Relaxed point defects in Ag2GeTeS2 (Imm2)

Each is one defect in a periodic cell, named by the atoms that it adds and removes. Nearby atoms may have rearranged, and its site needn't be the most stable one. Unless it was free, the lattice is the bulk crystal's, which may come from another functional.

One Ag vacancy (Ag23Ge12S24Te12), relaxed in r2SCAN+rVV10:
71
Lattice="0 0 12.1302 12.3397 0 0 -12.3397 11.9381 -18.1954" pbc="T T T"
Ag -8.273 8.076 -12.109
Ag -4.067 8.076 -12.109
Ag 0 7.93 -11.978
Ge 0 11.934 -11.629
S 0 10.022 -10.528
S -8.185 10.057 -10.529
S -4.154 10.057 -10.529
Ag -2.082 9.736 -9.164
Ag 2.082 9.736 -9.164
Ag -6.17 9.826 -9.014
Ge -2.011 5.93 -8.652
Ge 2.011 5.93 -8.652
Ge -6.17 5.979 -8.614
S -2.029 7.828 -7.522
S 2.029 7.828 -7.522
S -6.17 7.85 -7.451
Te -10.282 11.872 -7.271
Te -2.058 11.872 -7.271
Ag -8.272 8.108 -6.075
Ag -4.068 8.108 -6.075
Ag 0 8.152 -6.044
S -8.186 10.049 -4.45
S -4.154 10.049 -4.45
S 0 10.091 -4.436
Te -4.095 5.974 -4.193
Te 0 5.985 -4.234
Te 4.095 5.974 -4.193
Ag 6.17 2.233 -3.11
Ag -2.081 9.783 -3.063
Ag 2.081 9.783 -3.063
Ag -6.17 9.866 -2.916
Ag -2.016 2.241 -2.846
Ag 2.016 2.241 -2.846
Ge -6.17 5.993 -2.534
Ge -2.025 5.957 -2.498
Ge 2.025 5.957 -2.498
S 6.17 4.103 -1.393
S -6.17 7.866 -1.376
S -2.018 7.885 -1.418
S 2.018 7.885 -1.418
S -1.835 4.175 -1.268
S 1.835 4.175 -1.268
Ag 4.008 3.757 -0.142
Ag 8.331 3.757 -0.142
Ge 0 0.049 0.493
Ge 4.104 -0.001 0.478
Ge 8.236 -0.001 0.478
S 0 2.009 1.428
S 4.063 1.893 1.602
S 8.277 1.893 1.602
Te 0 5.671 1.769
Te -4.113 5.908 1.834
Te 4.113 5.908 1.834
Ag 6.17 2.242 2.905
Ag -1.93 2.147 2.994
Ag 1.93 2.147 2.994
S 6.17 4.081 4.649
S -2.061 4.063 4.659
S 2.061 4.063 4.659
Te 2.053 0.009 4.87
Te 10.286 0.009 4.87
Te 6.17 0.132 4.894
Ag 0 3.783 6.096
Ag 4.119 3.823 6.092
Ag 8.22 3.823 6.092
Ge 4.099 0.03 6.57
Ge 8.24 0.03 6.57
S 0 1.861 7.736
S 4.041 1.9 7.74
S 8.299 1.9 7.74
Te 6.17 0.077 10.936
